Relaxed structures: MgScCo4B4

One point defect at a time was put into MgScCo4B4: Co-on-B antisite (site 1 of 2); Co-on-B antisite (site 2 of 2); B-on-Co antisite. The perfect cell has 40 atoms. Its lattice was held, and the atoms relaxed.

A neutral Co-on-B antisite (site 1 of 2) in MgScCo4B4 (P4/mmm), 40-atom cell, relaxed in r2SCAN:
{"group": "I4mm", "cell": {"a": 6.913, "c": 16.514}, "sites": [["B", "2a", 0, 0, 0.1908], ["B", "2a", 0, 0, 0.3122], ["B", "2a", 0, 0, 0.672], ["B", "4b", 0, 0.5, 0.1921], ["B", "4b", 0, 0.5, 0.3108], ["B", "8c", 0.2487, 0.2487, 0.0624], ["B", "8c", 0.2493, 0.2493, 0.9399], ["Co", "2a", 0, 0, 0.7826], ["Co", "8d", 0, 0.2492, 0.1276], ["Co", "8d", 0, 0.2495, 0.3753], ["Co", "8d", 0, 0.251, 0.8757], ["Co", "8d", 0, 0.2542, 0.6264], ["Mg", "8c", 0.2424, 0.2424, 0.2508], ["Sc", "2a", 0, 0, 0.5019], ["Sc", "2a", 0, 0, 0.9997], ["Sc", "4b", 0, 0.5, 0.0015]]}

A neutral Co-on-B antisite (site 1 of 2) in MgScCo4B4 (P4/mmm), 40-atom cell, relaxed in PBEsol:
{"group": "I4mm", "cell": {"a": 6.89, "c": 16.418}, "sites": [["B", "2a", 0, 0, 0.1921], ["B", "2a", 0, 0, 0.3109], ["B", "2a", 0, 0, 0.671], ["B", "4b", 0, 0.5, 0.1931], ["B", "4b", 0, 0.5, 0.31], ["B", "8c", 0.2485, 0.2485, 0.0612], ["B", "8c", 0.2495, 0.2495, 0.9412], ["Co", "2a", 0, 0, 0.7825], ["Co", "8d", 0, 0.2491, 0.1274], ["Co", "8d", 0, 0.2496, 0.3756], ["Co", "8d", 0, 0.2507, 0.8759], ["Co", "8d", 0, 0.2548, 0.6261], ["Mg", "8c", 0.2426, 0.2426, 0.2508], ["Sc", "2a", 0, 0, 0.5019], ["Sc", "2a", 0, 0, 0.9999], ["Sc", "4b", 0, 0.5, 0.0014]]}

A neutral Co-on-B antisite (site 1 of 2) in MgScCo4B4 (P4/mmm), 40-atom cell, relaxed in r2SCAN+rVV10:
{"group": "I4mm", "cell": {"a": 6.899, "c": 16.48}, "sites": [["B", "2a", 0, 0, 0.1912], ["B", "2a", 0, 0, 0.3117], ["B", "2a", 0, 0, 0.6719], ["B", "4b", 0, 0.5, 0.1924], ["B", "4b", 0, 0.5, 0.3104], ["B", "8c", 0.2486, 0.2486, 0.0621], ["B", "8c", 0.2494, 0.2494, 0.9402], ["Co", "2a", 0, 0, 0.7826], ["Co", "8d", 0, 0.2492, 0.1276], ["Co", "8d", 0, 0.2495, 0.3753], ["Co", "8d", 0, 0.2508, 0.8756], ["Co", "8d", 0, 0.2543, 0.6264], ["Mg", "8c", 0.2425, 0.2425, 0.2508], ["Sc", "2a", 0, 0, 0.5019], ["Sc", "2a", 0, 0, 0.9998], ["Sc", "4b", 0, 0.5, 0.0015]]}

A neutral Co-on-B antisite (site 2 of 2) in MgScCo4B4 (P4/mmm), 40-atom cell, relaxed in r2SCAN:
{"group": "I4mm", "cell": {"a": 6.913, "c": 16.514}, "sites": [["B", "2a", 0, 0, 0.3226], ["B", "2a", 0, 0, 0.6853], ["B", "2a", 0, 0, 0.8124], ["B", "4b", 0, 0.5, 0.1857], ["B", "4b", 0, 0.5, 0.3136], ["B", "8c", 0.2495, 0.2495, 0.0578], ["B", "8c", 0.2495, 0.2495, 0.9404], ["Co", "2a", 0, 0, 0.2082], ["Co", "8d", 0, 0.2491, 0.8766], ["Co", "8d", 0, 0.2495, 0.6216], ["Co", "8d", 0, 0.2526, 0.3789], ["Co", "8d", 0, 0.2547, 0.1195], ["Mg", "2a", 0, 0, 0.0002], ["Mg", "2a", 0, 0, 0.499], ["Mg", "4b", 0, 0.5, 0.4985], ["Sc", "8c", 0.246, 0.246, 0.7494]]}

A neutral Co-on-B antisite (site 2 of 2) in MgScCo4B4 (P4/mmm), 40-atom cell, relaxed in PBEsol:
{"group": "I4mm", "cell": {"a": 6.89, "c": 16.418}, "sites": [["B", "2a", 0, 0, 0.3239], ["B", "2a", 0, 0, 0.6873], ["B", "2a", 0, 0, 0.8101], ["B", "4b", 0, 0.5, 0.1878], ["B", "4b", 0, 0.5, 0.3113], ["B", "8c", 0.2491, 0.2491, 0.941], ["B", "8c", 0.2498, 0.2498, 0.0571], ["Co", "2a", 0, 0, 0.2091], ["Co", "8d", 0, 0.249, 0.8761], ["Co", "8d", 0, 0.2496, 0.622], ["Co", "8d", 0, 0.2534, 0.3785], ["Co", "8d", 0, 0.254, 0.1198], ["Mg", "2a", 0, 0, 0.499], ["Mg", "2a", 0, 0, 0.9998], ["Mg", "4b", 0, 0.5, 0.4987], ["Sc", "8c", 0.2458, 0.2458, 0.7494]]}

A neutral Co-on-B antisite (site 2 of 2) in MgScCo4B4 (P4/mmm), 40-atom cell, relaxed in r2SCAN+rVV10:
{"group": "I4mm", "cell": {"a": 6.899, "c": 16.48}, "sites": [["B", "2a", 0, 0, 0.3226], ["B", "2a", 0, 0, 0.6859], ["B", "2a", 0, 0, 0.8118], ["B", "4b", 0, 0.5, 0.1863], ["B", "4b", 0, 0.5, 0.313], ["B", "8c", 0.2495, 0.2495, 0.9407], ["B", "8c", 0.2496, 0.2496, 0.0575], ["Co", "2a", 0, 0, 0.2081], ["Co", "8d", 0, 0.2492, 0.8765], ["Co", "8d", 0, 0.2495, 0.6217], ["Co", "8d", 0, 0.2528, 0.3788], ["Co", "8d", 0, 0.2545, 0.1195], ["Mg", "2a", 0, 0, 0.0001], ["Mg", "2a", 0, 0, 0.499], ["Mg", "4b", 0, 0.5, 0.4985], ["Sc", "8c", 0.246, 0.246, 0.7494]]}

A neutral B-on-Co antisite in MgScCo4B4 (P4/mmm), 40-atom cell, relaxed in r2SCAN:
{"group": "Imm2", "cell": {"a": 6.913, "b": 6.913, "c": 16.514}, "sites": [["B", "2b", 0, 0.5, 0.8806], ["B", "4c", 0.2423, 0.5, 0.9407], ["B", "4c", 0.249, 0, 0.9367], ["B", "4c", 0.2499, 0, 0.0617], ["B", "4c", 0.25, 0, 0.5613], ["B", "4d", 0, 0.2464, 0.3082], ["B", "4d", 0, 0.2487, 0.1896], ["B", "4d", 0, 0.2519, 0.6923], ["B", "4d", 0, 0.2553, 0.8097], ["Co", "2a", 0, 0, 0.1261], ["Co", "2a", 0, 0, 0.3743], ["Co", "2a", 0, 0, 0.6278], ["Co", "2a", 0, 0, 0.8723], ["Co", "2b", 0, 0.5, 0.1269], ["Co", "2b", 0, 0.5, 0.3719], ["Co", "2b", 0, 0.5, 0.6272], ["Co", "8e", 0.2454, 0.256, 0.8724], ["Co", "8e", 0.2497, 0.25, 0.6264], ["Mg", "4c", 0.2492, 0, 0.2497], ["Mg", "4c", 0.2499, 0.5, 0.2498], ["Sc", "4d", 0, 0.2501, 0.4997], ["Sc", "4d", 0, 0.2514, 0.9993]]}

A neutral B-on-Co antisite in MgScCo4B4 (P4/mmm), 40-atom cell, relaxed in PBEsol:
{"group": "Imm2", "cell": {"a": 6.89, "b": 6.89, "c": 16.418}, "sites": [["B", "2a", 0, 0, 0.8807], ["B", "4c", 0.2419, 0, 0.9415], ["B", "4c", 0.2489, 0.5, 0.9382], ["B", "4c", 0.2497, 0.5, 0.0599], ["B", "4c", 0.25, 0, 0.0604], ["B", "4d", 0, 0.2432, 0.8095], ["B", "4d", 0, 0.2478, 0.6927], ["B", "4d", 0, 0.2515, 0.1904], ["B", "4d", 0, 0.2534, 0.3078], ["Co", "2a", 0, 0, 0.1268], ["Co", "2a", 0, 0, 0.3723], ["Co", "2a", 0, 0, 0.6266], ["Co", "2b", 0, 0.5, 0.1258], ["Co", "2b", 0, 0.5, 0.3748], ["Co", "2b", 0, 0.5, 0.6276], ["Co", "2b", 0, 0.5, 0.8722], ["Co", "8e", 0.2455, 0.244, 0.8727], ["Co", "8e", 0.2496, 0.2498, 0.6262], ["Mg", "4c", 0.2493, 0.5, 0.2497], ["Mg", "4c", 0.25, 0.5, 0.7498], ["Sc", "4d", 0, 0.2481, 0.9992], ["Sc", "4d", 0, 0.2503, 0.4996]]}

A neutral B-on-Co antisite in MgScCo4B4 (P4/mmm), 40-atom cell, relaxed in r2SCAN+rVV10:
{"group": "Imm2", "cell": {"a": 6.899, "b": 6.899, "c": 16.48}, "sites": [["B", "2b", 0, 0.5, 0.8804], ["B", "4c", 0.2426, 0.5, 0.941], ["B", "4c", 0.2489, 0, 0.9371], ["B", "4c", 0.2498, 0, 0.0612], ["B", "4c", 0.25, 0.5, 0.061], ["B", "4d", 0, 0.2464, 0.3081], ["B", "4d", 0, 0.2487, 0.19], ["B", "4d", 0, 0.2519, 0.6925], ["B", "4d", 0, 0.2553, 0.8092], ["Co", "2a", 0, 0, 0.1261], ["Co", "2a", 0, 0, 0.3744], ["Co", "2a", 0, 0, 0.6278], ["Co", "2a", 0, 0, 0.8722], ["Co", "2b", 0, 0.5, 0.127], ["Co", "2b", 0, 0.5, 0.3719], ["Co", "2b", 0, 0.5, 0.6271], ["Co", "8e", 0.2452, 0.2562, 0.8725], ["Co", "8e", 0.2497, 0.25, 0.6264], ["Mg", "4c", 0.2492, 0, 0.2497], ["Mg", "4c", 0.2498, 0.5, 0.2498], ["Sc", "4d", 0, 0.2501, 0.4997], ["Sc", "4d", 0, 0.2514, 0.9994]]}
